Relaxed crystal structures

Sc2Te2S (R-3m), relaxed in r2SCAN+rVV10:
{"group": "R-3m", "cell": {"a": 3.92, "c": 29.344}, "sites": [["Sc", "6c", 0, 0, 0.3874], ["Te", "6c", 0, 0, 0.2226], ["S", "3a", 0, 0, 0]]}

Sc2Te2S (Fddd), relaxed in r2SCAN+rVV10:
{"group": "Fddd", "origin": 2, "cell": {"a": 10.328, "b": 8.455, "c": 24.225}, "sites": [["Sc", "16g", 0.125, 0.125, 0.0477], ["Sc", "16g", 0.125, 0.125, 0.3769], ["S", "16f", 0.125, 0.3323, 0.125], ["Te", "32h", 0.1525, 0.3856, 0.4569]]}

Sc2Te2S (P21/m), relaxed in r2SCAN+rVV10:
{"group": "P2_1/m", "cell": {"a": 11.769, "b": 3.882, "c": 7.004, "beta": 124.68}, "sites": [["Te", "2e", 0.831, 0.75, 0.7509], ["Sc", "2e", 0.0079, 0.25, 0.743], ["S", "2e", 0.1529, 0.75, 0.7132], ["Sc", "2e", 0.3366, 0.25, 0.7639], ["Te", "2e", 0.5045, 0.75, 0.7472]]}

Sc2Te2S (Pbcn), relaxed in r2SCAN+rVV10:
{"group": "Pbcn", "cell": {"a": 10.54, "b": 7.074, "c": 7.061}, "sites": [["Sc", "8d", 0.0872, 0.2294, 0.0319], ["Te", "8d", 0.1612, 0.3926, 0.4044], ["S", "4c", 0, 0.961, 0.25]]}

Sc2Te2S (C2/c), relaxed in r2SCAN+rVV10:
{"group": "C2/c", "cell": {"a": 7.834, "b": 11.627, "c": 12.059, "beta": 103.43}, "sites": [["Sc", "8f", 0.9231, 0.1209, 0.0783], ["Sc", "8f", 0.2382, 0.1174, 0.7509], ["Te", "8f", 0.7388, 0.1315, 0.2626], ["S", "8f", 0.0524, 0.1009, 0.9006], ["Te", "8f", 0.5682, 0.1294, 0.9265]]}

Sc2Te2S (Fdd2), relaxed in r2SCAN+rVV10:
{"group": "Fdd2", "cell": {"a": 23.651, "b": 11.545, "c": 7.819}, "sites": [["Sc", "16b", 0.9128, -0.0143, 0.0926], ["Sc", "16b", 0.2497, -0.0033, 0.125], ["Te", "8a", 0, 0, 0.3632], ["Te", "8a", 0, 0, 0.8376], ["S", "16b", 0.3257, 1.0147, 0.3811], ["Te", "16b", 0.3377, -0.0081, 0.8779]]}

Sc2Te2S (C2/m), relaxed in r2SCAN+rVV10:
{"group": "C2/m", "cell": {"a": 6.685, "b": 12.135, "c": 6.664, "beta": 102.25}, "sites": [["Sc", "2a", 0, 0, 0], ["Sc", "2d", 0, 0.5, 0.5], ["Sc", "4h", 0, 0.1543, 0.5], ["S", "4i", 0.2058, 0, 0.7125], ["Te", "8j", 0.2196, 0.3352, 0.77]]}

Sc2Te2S (C2/c), relaxed in r2SCAN+rVV10:
{"group": "C2/c", "cell": {"a": 6.719, "b": 12.162, "c": 13.252, "beta": 101.7}, "sites": [["Sc", "4a", 0, 0, 0], ["Sc", "8f", 0.014, 0.3278, -0.0012], ["Sc", "4e", 0, 0.1669, 0.25], ["S", "8f", 0.1947, 0.1633, 0.1009], ["Te", "8f", 0.215, 0.5068, 0.1347], ["Te", "8f", 0.2257, 0.83, 0.1371]]}

Sc2Te2S (P-1), relaxed in r2SCAN+rVV10:
{"group": "P-1", "cell": {"a": 6.723, "b": 6.948, "c": 7.088, "alpha": 112.72, "beta": 73.51, "gamma": 118.98}, "sites": [["Sc", "1a", 0, 0, 0], ["Sc", "2i", 0.343, 0.6547, 0.9968], ["Sc", "1g", 0, 0.5, 0.5], ["S", "2i", 0.2907, 0.3939, 0.2018], ["Te", "2i", 0.6317, 0.1029, 0.2708], ["Te", "2i", 0.9656, 0.7508, 0.2727]]}

Sc2Te2S (C2/c), relaxed in r2SCAN+rVV10:
{"group": "C2/c", "cell": {"a": 7.8, "b": 11.656, "c": 23.556, "beta": 96.14}, "sites": [["Sc", "4a", 0, 0, 0], ["Sc", "4b", 0, 0.5, 0], ["Sc", "8f", 0.2573, 0.7375, 0.0854], ["Sc", "8f", 0.4878, 0.4964, 0.1636], ["Sc", "8f", 0.7611, 0.2342, 0.2502], ["S", "8f", 0.2732, 0.5179, 0.0729], ["S", "8f", 0.4755, 0.7173, 0.1749], ["Te", "8f", 0.276, -0.0128, 0.0912], ["Te", "8f", 0.4768, 0.2479, 0.1609], ["Te", "8f", 0.0196, 0.2527, 0.0077], ["Te", "8f", 0.7318, -0.0145, 0.243]]}

Sc2Te2S (Ibca), relaxed in r2SCAN+rVV10:
{"group": "Ibca", "cell": {"a": 13.278, "b": 12.805, "c": 12.87}, "sites": [["Sc", "8b", 0.25, 0.25, 0.25], ["Sc", "8c", 0.9342, 0, 0.25], ["Sc", "8d", 0.25, 0.9237, 0], ["Sc", "8e", 0, 0.25, 0.9859], ["S", "16f", 0.3828, 0.1648, 0.3751], ["Te", "16f", 0.395, 0.3913, 0.1615], ["Te", "16f", 0.1631, 0.3863, 0.4078]]}

Sc2Te2S (C2/m), relaxed in r2SCAN+rVV10:
{"group": "C2/m", "cell": {"a": 23.911, "b": 3.983, "c": 13.474, "beta": 120.96}, "sites": [["Sc", "4i", 0.0012, 0, 0.2694], ["Sc", "4i", 0.1663, 0, 0.8902], ["Sc", "4i", 0.3465, 0, 0.6215], ["Sc", "4i", 0.3633, 0, 0.3741], ["Te", "4i", 0.0987, 0, 0.2056], ["Te", "4i", 0.212, 0, 0.5765], ["Te", "4i", 0.2544, 0, 0.1387], ["Te", "4i", 0.4183, 0, 0.0888], ["S", "4i", 0.0872, 0, 0.6692], ["S", "4i", 0.444, 0, 0.5921]]}
